Relaxed structures from a DFT study of one CO molecule on free-standing monolayer h-BN with a six-atom hole (one ring) whose 6 rim atoms each carry one H

They can include metastable forms, forms that only their symmetry keeps from distorting, and reference structures, such as a clean host or a free molecule. Many lattices were held, and may come from another functional. Learned potentials proposed many of the starting structures, and made any amorphous part.

A sheet (33 B, 1 C, 6 H, 33 N and 1 O atoms), relaxed in r2SCAN+rVV10:
74
Lattice="14.9898 0 0 -7.4949 12.9816 0 0 0 14" pbc="T T F"
H 1.498 0.778 5.519
H 13.491 0.776 5.574
B 2.529 1.377 5.617
H -0.004 1.857 5.587
N -0.002 2.862 5.633
N 3.749 0.645 5.688
N 6.246 0.639 5.747
N 11.237 0.644 5.717
B 5.002 1.363 5.723
B 9.984 1.362 5.738
B 12.459 1.375 5.655
N 2.504 2.802 5.65
N 4.998 2.804 5.725
N 9.988 2.803 5.74
N 12.482 2.801 5.679
B -1.253 3.53 5.672
B 1.249 3.531 5.658
B 3.752 3.527 5.705
B 6.246 3.524 5.749
B 11.234 3.527 5.724
N -1.255 4.972 5.714
N 1.25 4.972 5.705
N 3.748 4.966 5.73
N 11.238 4.966 5.744
B -2.502 5.689 5.738
B -0.002 5.689 5.721
B 2.497 5.689 5.728
N -0.002 7.13 5.746
N 2.496 7.129 5.748
B 7.493 9.981 5.746
H 7.493 11.176 5.709
N -4.947 11.427 5.746
N -2.493 11.456 5.743
H -5.819 11.928 5.731
B -3.742 12.174 5.723
B -1.249 12.177 5.747
B 3.739 12.174 5.748
N 8.74 0.639 5.753
B 7.493 1.36 5.753
N 7.493 2.802 5.756
B 8.74 3.524 5.755
N 6.244 4.965 5.759
N 8.741 4.964 5.764
B 4.995 5.686 5.753
B 7.493 5.684 5.767
B 9.99 5.685 5.76
N -2.5 7.128 5.754
N 4.994 7.126 5.765
N 7.493 7.125 5.772
N 9.991 7.126 5.766
B -3.748 7.847 5.76
B -1.251 7.85 5.753
B 1.246 7.85 5.751
B 3.744 7.848 5.759
B 6.243 7.843 5.77
B 8.743 7.842 5.769
N -3.745 9.286 5.758
N -1.25 9.291 5.759
N 1.245 9.291 5.758
N 3.741 9.286 5.762
N 6.248 9.287 5.767
N 8.738 9.286 5.759
B -4.993 10.009 5.755
B -2.498 10.012 5.755
B -0.002 10.013 5.757
B 2.494 10.012 5.758
B 4.988 10.01 5.77
N 4.942 11.426 5.78
N -0.002 11.455 5.753
N 2.488 11.455 5.751
H 5.814 11.93 5.796
B 1.244 12.177 5.751
O 14.945 0.064 8.04
C 0.717 0.782 8.481

A sheet (33 B, 1 C, 6 H, 33 N and 1 O atoms), relaxed in r2SCAN+rVV10:
74
Lattice="14.9898 0 0 -7.4949 12.9816 0 0 0 14" pbc="T T F"
H 1.492 0.87 5.335
H 7.487 11.255 5.333
H -5.814 12.011 5.315
B 2.526 1.463 5.436
N 8.738 9.369 5.449
B -4.992 10.092 5.435
B 7.491 10.062 5.431
N -4.944 11.509 5.374
B -3.741 12.258 5.438
N 3.749 0.73 5.455
B 5.002 1.447 5.525
N 2.504 2.885 5.529
N 7.493 7.21 5.55
B -3.748 7.932 5.544
B 8.743 7.926 5.519
N -3.746 9.37 5.501
N 6.248 9.37 5.524
B -2.498 10.097 5.522
N -2.493 11.54 5.504
B -1.249 12.261 5.549
N 6.246 0.724 5.557
N 8.739 0.724 5.613
N 11.237 0.729 5.629
H 13.496 0.862 5.579
B 7.493 1.444 5.592
B 9.984 1.447 5.626
B 12.462 1.459 5.614
H -0.003 1.938 5.647
N -0.001 2.945 5.631
N 4.998 2.887 5.556
N 7.493 2.887 5.599
N 9.988 2.888 5.625
N 12.482 2.885 5.63
B -1.252 3.614 5.626
B 1.248 3.614 5.581
B 3.752 3.611 5.559
B 6.246 3.608 5.583
B 8.74 3.608 5.61
B 11.234 3.611 5.625
N 6.244 5.049 5.588
N 8.741 5.049 5.597
N -1.255 5.056 5.612
N 1.25 5.056 5.591
N 3.748 5.051 5.586
N 11.238 5.051 5.611
B -2.502 5.773 5.602
B -0.002 5.773 5.603
B 2.497 5.773 5.589
B 4.995 5.77 5.587
B 7.493 5.768 5.58
B 9.99 5.77 5.588
N -2.5 7.213 5.58
N -0.002 7.215 5.6
N 2.496 7.213 5.595
N 4.995 7.21 5.584
N 9.991 7.21 5.55
B -1.251 7.935 5.583
B 1.246 7.935 5.598
B 3.744 7.932 5.588
B 6.243 7.927 5.554
N -1.25 9.376 5.566
N 1.245 9.376 5.6
N 3.741 9.37 5.589
B -0.002 10.097 5.584
B 2.494 10.097 5.603
B 4.989 10.094 5.578
N -0.003 11.54 5.583
N 2.489 11.54 5.612
N 4.944 11.51 5.628
H 5.815 12.015 5.64
B 1.244 12.261 5.604
B 3.739 12.258 5.625
C -7.015 12.694 7.912
O -6.316 12.246 8.685

A sheet (33 B, 1 C, 6 H, 33 N and 1 O atoms), relaxed in r2SCAN+rVV10:
74
Lattice="14.9898 0 0 -7.4949 12.9816 0 0 0 14" pbc="T T F"
C 13.98 0.645 5.563
O -0.021 0.093 5.657
N -4.951 11.513 7.941
H -5.822 12.016 7.914
N 3.743 0.732 8.02
N 6.241 0.727 8.024
B 4.996 1.45 8.022
N 4.992 2.891 8.03
N 7.488 2.89 8.048
B 6.241 3.611 8.032
N 3.742 5.054 8.044
N 6.239 5.052 8.027
B 4.99 5.773 8.031
B 7.488 5.771 8.03
N 2.491 7.216 8.045
N 4.989 7.214 8.032
N 7.488 7.213 8.021
N 9.986 7.213 8.028
B -3.753 7.935 8.028
B -1.256 7.937 8.048
B 3.739 7.935 8.044
B 6.238 7.93 8.032
B 8.738 7.93 8.013
N -3.75 9.373 8.002
N -1.254 9.378 8.028
N 8.733 9.374 7.998
B -4.997 10.096 7.977
B -2.503 10.099 8.009
B -0.007 10.1 8.041
B 7.489 10.069 8.036
N -2.497 11.543 8.005
N -0.007 11.543 8.046
B -3.748 12.261 7.987
B -1.253 12.264 8.025
N 8.735 0.727 8.089
H 1.486 0.862 8.133
B 7.488 1.448 8.052
B 2.52 1.461 8.083
B 9.978 1.45 8.142
N 2.498 2.887 8.095
N 9.982 2.891 8.127
B 1.243 3.617 8.135
B 3.746 3.614 8.053
B 8.735 3.611 8.074
N -1.26 5.059 8.133
N 1.245 5.059 8.094
N 8.736 5.052 8.051
N 11.233 5.054 8.103
B -2.507 5.776 8.099
B -0.008 5.776 8.097
B 2.492 5.776 8.059
B 9.985 5.773 8.059
N -2.505 7.216 8.056
N -0.007 7.217 8.062
B 1.241 7.938 8.051
N 1.241 9.379 8.05
N 3.736 9.374 8.064
N 6.243 9.375 8.051
B 2.489 10.1 8.073
B 4.984 10.097 8.09
H 7.49 11.265 8.061
N 2.484 11.543 8.108
B 1.239 12.264 8.083
N 11.229 0.732 8.214
N 12.475 2.89 8.233
N -0.007 2.95 8.21
B -1.259 3.619 8.2
B 11.228 3.615 8.153
N 4.937 11.513 8.156
H 5.809 12.014 8.199
B 3.732 12.262 8.166
B 12.449 1.466 8.296
H -0.004 1.945 8.261
H 13.479 0.87 8.437
